Relaxed structures: amorphous Al79Ti13Zr8 oxide

A learned potential made each cell by melting and quenching, and DFT then relaxed it at 0 K.

A cell of the glass, with its volume free (Al30O61Ti5Zr3), relaxed in r2SCAN+rVV10:
99
Lattice="10.2382 0 0 0 10.2382 0 0 0 10.2382" pbc="T T T"
Al 6.309 5.188 0.018
O 5.477 1.109 0.113
O 3.172 2.947 0.238
O 0.283 3.672 0.16
O 0.962 1.265 0.329
Al 7.407 8.163 0.271
Al 3.806 1.192 0.711
Al 0.077 7.615 0.715
Al 7.105 1.074 0.834
Al 9.332 4.85 0.824
O 7.626 4.44 0.935
O 4.854 5.286 1.126
O 2.78 9.952 1.099
Al 4.615 7.098 1.232
O 7.543 9.688 1.213
Al 1.6 3.033 1.25
O 0.228 9.23 1.483
O 8.678 7.433 1.651
O 6.234 7.551 1.669
O 1.376 7.159 2.04
Al 0.678 0.622 2.056
Al 4.171 3.855 2.074
O 2.486 4.413 2.207
O 4.161 2.023 2.293
O 6.79 1.986 2.302
Al 2.227 8.734 2.318
O 10.028 5.094 2.373
Al 8.827 9.261 2.351
Al 7.193 3.73 2.564
O 3.755 7.807 2.603
O 9.24 0.706 2.696
O 1.289 2.139 2.752
Al 1.404 5.616 2.866
Al 7.354 7.156 2.995
O 5.532 3.961 3.28
O 7.46 5.395 3.348
O 1.691 10.009 3.424
O 8.634 3.278 3.486
Ti 5.47 1.443 3.699
O 5.126 9.954 3.774
O 8.175 8.551 3.856
Al 4.726 8.266 4.003
Al 8.757 1.649 4.074
Ti 9.299 4.96 4.167
O 5.993 7.08 4.338
Al 1.581 1.254 4.478
O 0.917 5.328 4.538
Al 5.896 5.257 4.557
O 7.212 1.333 4.884
O 4.483 2.173 5.035
O 4.152 5.231 5.029
O 10.12 1.193 5.074
O 8.713 6.381 5.164
O 3.503 7.951 5.233
O 1.898 2.851 5.342
Al 8.252 8.093 5.614
Ti 3.546 3.557 5.789
O 9.375 3.98 5.802
O 1.95 0.189 6.011
O 6.535 4.565 6.133
Al 0.879 4.145 6.201
Al 3.279 6.395 6.16
O 9.765 8.785 6.331
O 6.994 9.174 6.386
Al 7.329 0.678 6.527
Al 2.949 9.095 6.471
Al 0.168 0.218 6.553
O 2.363 4.972 6.629
Ti 8.355 5.191 6.905
O 8.892 1.027 7.288
O 7.901 7.05 7.258
O 2.127 7.687 7.304
O 4.474 9.348 7.354
O 4.154 3.255 7.489
O 10.199 5.748 7.549
O 6.186 1.595 7.573
Al 6.152 3.458 7.631
O 4.39 6.574 7.564
Zr 6.013 7.78 7.843
O 0.691 3.328 7.91
Zr 10.133 7.784 8.07
O 7.863 4.02 8.166
O 0.669 0.017 8.338
Ti 5.125 0.353 8.611
Al 0.767 4.821 8.942
Al 2.939 7.065 8.855
Zr 9.836 1.847 8.973
Al 3.701 3.975 9.077
O 3.351 0.61 9.16
O 5.483 4.113 9.188
O 2.493 5.314 9.218
O 6.35 9.26 9.157
O 6.753 6.709 9.546
O 1.447 8.113 9.643
O 9.013 8.34 9.568
Al 1.819 10 9.735
O 4.12 7.673 9.939
O 10.109 6.045 10.027
O 8.281 1.817 10.065

A cell of the glass, with its volume free (Al30O61Ti5Zr3), relaxed in r2SCAN+rVV10:
99
Lattice="10.3628 0 0 0 10.3628 0 0 0 10.3628" pbc="T T T"
O 2.451 9.97 0.19
O 4.797 0.545 0.301
O 2.622 5.171 0.352
O 6.686 5.26 0.441
Al 1.091 8.709 0.429
Al 3.241 3.544 0.468
Al 6.427 3.434 0.561
O 2.291 2.11 0.806
O 7.978 10.324 0.919
O 10.335 1.157 1.099
O 7.805 7.585 1.13
O 4.794 3.523 1.324
Ti 0.198 5.322 1.276
O 3.488 7.863 1.302
Al 4.052 9.695 1.369
O 0.442 7.172 1.451
O 7.604 2.674 1.574
Al 1.655 0.783 2.009
Al 8.664 1.241 1.972
Al 7.357 6.064 2.019
O 5.633 9.176 2.088
O 0.943 9.472 2.061
O 8.935 5.171 2.28
Ti 7.308 9.068 2.36
O 1.137 4.541 2.532
O 3.305 0.244 2.673
Al 4.967 4.247 2.92
Al 3.461 7.161 2.916
O 6.68 4.64 3.033
O 4.678 5.957 2.965
O 9.404 2.36 3.119
Al 8.202 3.656 3.054
Al 0.622 8.168 3.159
O 7.809 0.257 3.359
O 7.053 7.319 3.428
O 1.858 6.884 3.521
O 1.503 1.517 3.689
O 9.381 8.42 3.866
O 5.45 1.381 4.149
O 3.901 3.535 4.071
Al 1.037 5.307 4.095
O 4.211 7.934 4.345
Zr 3.466 1.41 4.434
Al 0.07 2.115 4.489
Al 5.617 6.704 4.466
O 1.292 8.992 4.722
O 7.766 3.216 4.803
Al 8.546 7.189 4.856
O 0.229 3.716 5.04
O 9.973 6.093 4.997
Zr 7.103 1.248 5.063
Al 2.863 8.517 5.357
O 9.605 0.837 5.479
O 2.045 5.231 5.549
O 7.155 6.282 5.523
Al 3.52 4.282 5.68
O 4.826 5.627 5.697
Ti 10.073 9.438 5.7
O 3.567 10.103 5.743
O 2.981 2.537 6.171
Zr 7.173 4.444 6.304
Al 0.38 4.917 6.32
O 8.503 8.414 6.253
O 6.511 10.177 6.351
O 5.971 2.812 6.673
O 2.864 7.538 6.876
Al 4.857 9.804 6.864
O 5.424 8.079 7.101
O 0.575 9.123 7.229
O 8.918 4.471 7.298
Al 4.326 6.474 7.289
Al 7.15 8.675 7.424
O 3.721 4.533 7.517
O 0.377 6.238 7.643
Al 2.492 2.976 7.803
O 0.968 3.839 7.796
Al 1.356 7.681 7.83
O 6.213 4.939 8.137
Al 5.199 3.432 8.163
O 4.524 0.418 8.269
O 1.816 1.502 8.666
Ti 10.017 4.839 8.7
O 7.471 7.398 8.773
O 7.252 9.995 8.784
O 9.386 1.444 9.058
O 3.764 2.847 9.21
O 4.57 6.668 9.169
Al 6.288 6.193 9.342
Al 5.943 0.733 9.351
O 6.289 2.512 9.412
O 1.854 7.628 9.512
Al 3.261 0.932 9.634
Al 8.75 10.333 9.699
O 9.831 8.923 9.85
Ti 0.473 2.028 9.912
O 9.458 5.991 9.993
Al 8.737 7.551 10.028
O 0.118 3.824 10.297
Al 3.187 6.754 10.269

A cell of the glass, with its volume free (Al30O61Ti5Zr3), relaxed in r2SCAN+rVV10:
99
Lattice="10.3719 0 0 0 10.3719 0 0 0 10.3719" pbc="T T T"
O 4.643 9.245 0.054
Al 8.167 2.947 0.334
Al 10.356 7.548 0.46
O 10.214 9.412 0.557
O 0.818 5.872 0.716
Al 3.068 3.389 0.819
Al 8.697 10.262 0.758
O 5.833 0.694 0.979
O 9.059 1.584 0.987
O 1.284 3.05 0.957
O 2.067 0.259 1.14
Al 9.711 5.093 1.363
O 6.948 3.505 1.533
O 8.934 6.684 1.508
Al 5.805 9.297 1.456
O 6.078 7.438 1.555
Al 5.553 2.291 1.713
O 3.254 5.079 1.652
Al 4.65 6.397 1.723
O 7.685 9.277 1.809
Al 2.008 6.456 1.988
O 0.99 7.936 2.008
Al 0.293 2.407 2.305
O 3.932 2.794 2.291
Al 7.657 7.56 2.313
O 3.465 7.524 2.397
O 9.406 3.766 2.523
Ti 1.253 9.722 2.482
O 10.304 0.692 3.01
O 5.127 9.586 3.102
Al 7.699 3.231 3.223
O 6.401 1.881 3.256
O 5.088 5.652 3.332
O 1.531 5.709 3.525
O 1.52 2.764 3.629
Zr 3.264 4.224 3.682
O 2.398 9.641 3.798
Al 3.789 8.535 3.881
Al 6.102 0.353 4.034
O 7.488 7.223 4.091
Al 9.145 0.631 4.329
O 10.135 8.023 4.363
O 7.7 9.972 4.412
O 8.548 2.228 4.472
Al 6.352 5.836 4.524
O 7.441 4.447 4.551
Al 1.149 6.935 4.739
O 4.674 3.587 4.814
O 2.847 7.331 5.124
Ti 8.666 8.439 5.224
Al 1.399 2.697 5.355
O 4.914 8.518 5.39
O 5.298 0.881 5.575
O 2.296 4.137 5.725
O 9.866 10.277 5.742
Al 5.012 2.57 6.096
O 10.289 2.953 6.216
Zr 8.334 3.341 6.202
O 5.678 6.144 6.202
O 0.603 6.328 6.29
O 1.888 1.361 6.433
Al 4.065 7.149 6.407
O 8.82 7.667 6.849
Zr 5.335 9.716 6.943
O 6.435 3.12 6.999
Al 1.754 5.192 6.984
Ti 0.005 1.031 7.156
O 7.249 9.583 7.267
O 8.587 1.594 7.408
O 8.369 5.14 7.366
O 3.265 5.934 7.541
O 4.048 2.672 7.584
Al 9.815 6.291 7.715
Ti 6.637 5.69 7.776
O 4.157 8.301 7.84
Al 2.54 1.892 8.023
O 0.612 5.027 8.318
Al 8.188 8.411 8.447
O 0.259 10.124 8.368
O 5.589 0.804 8.489
Al 7.426 0.81 8.49
O 6.845 7.187 8.619
O 0.945 2.284 8.677
Al 5.557 2.84 8.715
O 5.487 4.667 8.866
O 3.012 0.519 9.056
Al 3.829 5.277 9.079
O 9.555 7.379 9.178
O 7.185 2.389 9.401
Al 3.705 8.098 9.547
O 8.016 9.883 9.539
Al 0.781 3.815 9.648
O 2.67 4.093 9.567
O 1.96 8.323 9.748
Ti 1.401 10.022 9.838
Al 4.581 0.626 10.03
O 4.136 6.554 10.226
O 4.548 2.497 10.3
O 9.389 4.131 10.26

A cell of the glass, with its volume free (Al30O61Ti5Zr3), relaxed in r2SCAN+rVV10:
99
Lattice="10.3479 0 0 0 10.3479 0 0 0 10.3479" pbc="T T T"
Al 1.967 8.421 0.019
Al 6.57 0.328 0.179
Al 9.369 9.506 0.263
Al 7.013 3.303 0.421
O 3.45 2.075 0.498
O 0.939 2.696 0.635
O 8.606 2.773 0.826
O 4.133 5.67 0.819
Al 4.188 3.785 0.876
O 0.66 9.293 0.904
O 1.846 7.029 1.137
O 7.838 9.891 1.146
Al 3.631 0.431 1.246
O 8.52 6.308 1.42
O 5.404 0.145 1.537
Al 0.019 6.276 1.468
O 5.798 3.551 1.68
Al 1.394 3.454 2.196
O 3.085 4.042 2.24
O 0.84 5.078 2.428
Ti 2.839 6.024 2.378
Al 6.672 9.642 2.526
O 2.535 0.021 2.559
O 10.067 7.651 2.659
Al 1.075 8.811 2.683
O 6.784 7.964 3.041
O 4.4 6.71 3.146
Al 8.409 7.149 3.051
Al 5.72 3.305 3.416
O 2.27 7.786 3.49
O 1.474 2.466 3.622
O 7.411 0.153 3.828
O 4.408 2.201 3.814
O 7.661 5.684 3.789
Al 1.782 0.811 3.946
Al 5.983 6.307 3.868
O 0.456 9.984 3.944
O 7.298 2.937 4.008
O 4.755 9.499 4.24
Al 3.794 7.94 4.377
O 5.361 4.665 4.488
O 2.512 5.064 4.597
Al 8.352 4.249 4.781
O 8.63 8.139 4.846
Al 4.576 0.791 4.885
Ti 3.023 3.332 4.931
Al 7.666 1.506 5.066
O 9.824 5.306 5.116
O 5.567 7.297 5.282
O 2.873 0.971 5.434
Zr 6.709 9.165 5.448
O 9.025 2.664 5.589
Ti 9.857 9.686 5.562
Al 1.116 5.051 5.667
O 6.062 0.952 5.758
O 3.104 7.525 6.04
O 8.356 0.12 6.132
O 1.359 3.375 6.13
O 7.51 4.924 6.234
O 4.117 3.322 6.322
Al 5.658 4.343 6.284
O 0.539 0.74 6.378
Zr 9.058 6.756 6.447
O 0.165 8.339 6.609
Al 10.337 2.415 6.805
Al 4.685 7.301 6.857
O 5.106 9.114 6.901
O 0.985 6.039 7.122
O 7.482 8.036 7.11
Al 2.234 0.848 7.199
Al 1.792 7.885 7.222
O 5.127 5.655 7.343
O 6.456 3.179 7.454
O 2.492 9.522 7.671
Al 7.89 4.232 7.928
O 4.068 1.129 8.142
O 9.345 3.132 8.204
O 8.719 5.87 8.173
O 1.413 1.908 8.393
Al 5.281 2.404 8.492
Ti 4.282 9.569 8.461
O 4.237 7.592 8.637
Al 7.297 8.358 8.807
Al 1.127 5.75 8.944
O 1.595 7.487 8.955
O 6.165 9.659 9.193
O 2.229 4.479 9.319
Zr 5.099 5.875 9.42
O 4.732 3.778 9.492
O 9.426 0.609 9.64
O 8.873 8.19 9.586
Al 2.217 2.781 9.67
O 7.266 4.621 9.652
O 6.7 7.007 9.743
O 6.423 1.894 9.835
Ti 9.758 2.306 9.913
Al 8.411 6.23 9.98
O 10.199 5.692 10.135
O 3.328 9.551 10.322

A cell of the glass, with its volume free (Al30O61Ti5Zr3), relaxed in r2SCAN+rVV10:
99
Lattice="10.2646 0 0 0 10.2646 0 0 0 10.2646" pbc="T T T"
Al 7.31 5.162 0.167
Al 0.584 9.307 0.205
O 3.828 3.933 0.268
O 3.797 9.746 0.537
O 7.983 1.013 0.611
Al 3.061 8.163 0.877
O 9.912 2.658 1.05
O 5.274 1.483 1.112
Al 5.374 3.346 1.149
O 0.535 5.295 1.194
O 2.31 2.079 1.338
Al 3.78 5.596 1.313
O 5.535 5.263 1.388
O 1.408 8.194 1.425
O 7.717 8.6 1.597
Ti 6.588 0.109 1.736
O 10.197 10 1.737
Ti 3.45 0.857 1.84
O 7.953 5.319 1.818
Al 9.278 1.228 1.963
Al 9.572 5.674 2.338
O 3.76 7.29 2.331
Zr 1.137 3.421 2.449
O 2.759 4.941 2.702
O 5.502 9.445 2.761
O 5.836 3.443 2.925
Al 1.014 9.075 2.918
Al 6.546 5.174 2.966
O 7.885 0.741 3.124
O 2.523 10.07 3.121
Al 7.771 7.9 3.239
O 0.157 1.809 3.261
O 6.325 6.949 3.394
O 9.244 6.988 3.437
O 3.941 1.699 3.453
O 10.163 4.606 3.624
Al 4.835 7.915 3.67
Al 2.64 6.256 3.981
O 1.575 7.727 4.165
Al 4.919 2.838 4.317
O 0.012 9.73 4.418
O 7.42 4.853 4.514
Al 3.624 0.417 4.697
Al 8.492 0.25 4.758
Al 0.799 1.205 4.807
O 1.805 2.749 4.783
O 7.855 8.786 4.762
O 4.145 6.674 4.856
O 4.382 9.129 5.008
Zr 9.223 5.571 5.251
O 4.879 4.212 5.35
O 2.18 5.279 5.473
Al 0.693 8.467 5.526
O 4.879 1.543 5.628
O 2.144 0.296 5.715
O 9.508 1.447 5.705
Al 6.508 4.603 6.094
O 9.971 7.163 6.2
O 7.323 0.313 6.265
Ti 1.624 3.691 6.294
O 10.009 4.021 6.434
Al 3.914 5.505 6.353
Al 7.296 8.849 6.426
O 7.187 2.979 6.557
Al 4.267 8.385 6.607
Al 6.173 1.525 6.787
Al 8.933 2.656 6.847
O 7.84 5.687 6.771
O 5.912 7.94 6.877
O 3.253 7.089 7.246
O 0.631 9.102 7.204
O 5.477 5.451 7.342
O 1.508 2.195 7.5
O 3.11 4.242 7.561
Al 6.739 6.62 7.802
O 8.095 8.118 7.833
O 4.041 9.706 7.811
Zr 2.045 0.236 7.907
Al 9.886 7.772 7.98
O 6.077 1.344 8.537
O 8.891 2.262 8.578
O 0.761 6.444 8.624
Al 2.383 7.122 8.748
O 3.479 1.519 9.071
Ti 2.897 3.237 9.083
Al 4.787 0.232 9.341
O 2.004 8.745 9.338
O 0.721 0.616 9.532
O 1.103 3.7 9.45
O 8.76 5.113 9.473
Al 7.394 2.022 9.551
O 6.771 6.741 9.624
Al 0.068 2.234 9.651
Al 0.159 5.202 9.744
O 9.511 8.399 9.722
Ti 7.624 8.362 10.026
O 6.237 9.525 9.989
O 6.7 3.491 10.221
O 3.266 6.629 10.195

A cell of the glass, with its volume free (Al30O61Ti5Zr3), relaxed in r2SCAN+rVV10:
99
Lattice="10.2421 0 0 0 10.2421 0 0 0 10.2421" pbc="T T T"
O 2.403 3.236 0.085
O 0.995 8.036 0.249
O 1.142 0.559 0.316
Zr 2.839 9.097 0.254
O 4.903 3.292 0.393
Al 8 5.29 0.407
O 8.186 8.561 0.51
Al 3.528 4.63 0.631
O 3.763 0.695 0.723
O 6.656 6.334 0.675
Al 9.925 9.616 0.719
O 4.675 8.402 0.751
O 9.553 6.052 0.903
O 2.088 5.669 1.033
Al 1.267 2.155 1.13
O 10.05 3.08 1.087
Ti 8.465 2.239 1.197
O 7.541 3.919 1.399
Zr 6.448 8.002 1.579
O 9.167 0.68 1.821
Ti 5.793 3.354 2.063
O 6.757 1.739 2.182
O 4.008 4.42 2.34
Al 9.595 7.133 2.319
O 10.026 8.829 2.369
O 2.59 9.238 2.394
Al 3.572 0.707 2.501
O 2.257 1.911 2.529
Al 1.969 5.834 2.777
O 8.064 6.82 3.061
O 7.342 9.351 3.115
O 4.604 2.149 3.245
O 3.409 6.696 3.157
O 6.249 4.771 3.345
O 1.565 4.278 3.367
O 0.768 6.932 3.359
O 4.695 9.915 3.434
Al 3.084 3.226 3.533
Al 9.124 10.017 3.525
Al 3.945 8.323 3.608
Al 1.285 8.738 3.561
Al 4.735 5.629 3.657
O 5.599 7.389 3.681
Zr 6.316 0.835 4.03
Al 7.796 5.313 3.982
O 0.63 0.046 4.146
O 9.094 4.146 4.152
O 8.323 1.099 4.395
Al 7.298 8.039 4.495
Al 0.613 3.842 4.802
O 3.979 4.541 4.847
O 2.625 8.448 4.843
O 9.004 8.62 4.919
O 2.209 2.583 5.043
O 6.699 2.776 4.959
Al 8.478 2.717 5.197
O 7.46 6.33 5.445
Al 1.069 1.066 5.518
O 10.147 2.414 5.636
O 6.457 9.233 5.582
Al 3.151 3.669 6.106
O 1.418 4.771 6.072
O 2.606 0.386 6.164
O 4.457 2.337 6.389
Al 6.032 3.064 6.528
Al 9.715 8.613 6.516
O 8.458 4.206 6.662
O 0.913 7.63 6.75
Ti 2.534 8.826 6.735
O 0.275 10.215 6.857
Ti 7.563 5.764 7.233
Al 1.602 6.076 7.186
Al 5.942 8.77 7.18
Al 3.828 0.962 7.338
O 5.919 4.653 7.271
O 3.212 6.902 7.274
O 4.344 9.43 7.267
O 7.347 2.142 7.358
O 5.988 7.065 7.704
O 8.617 7.655 7.668
O 3.186 4.248 7.793
Ti 4.531 5.816 8.03
Al 8.681 3.189 8.253
O 2.544 1.755 8.417
O 6.896 9.658 8.422
O 0.144 2.562 8.456
Al 0.818 0.579 8.588
Al 1.672 3.52 8.632
O 2.172 9.458 8.575
Al 6.773 1.145 8.691
O 5.054 1.381 8.699
O 1.041 5.363 8.748
O 8.2 4.813 8.979
Al 8.293 8.765 9.011
O 9.586 9.916 9.194
O 7.951 2.006 9.687
O 4.215 5.774 9.723
Al 3.861 2.037 9.832
Al 0.829 6.289 10.241
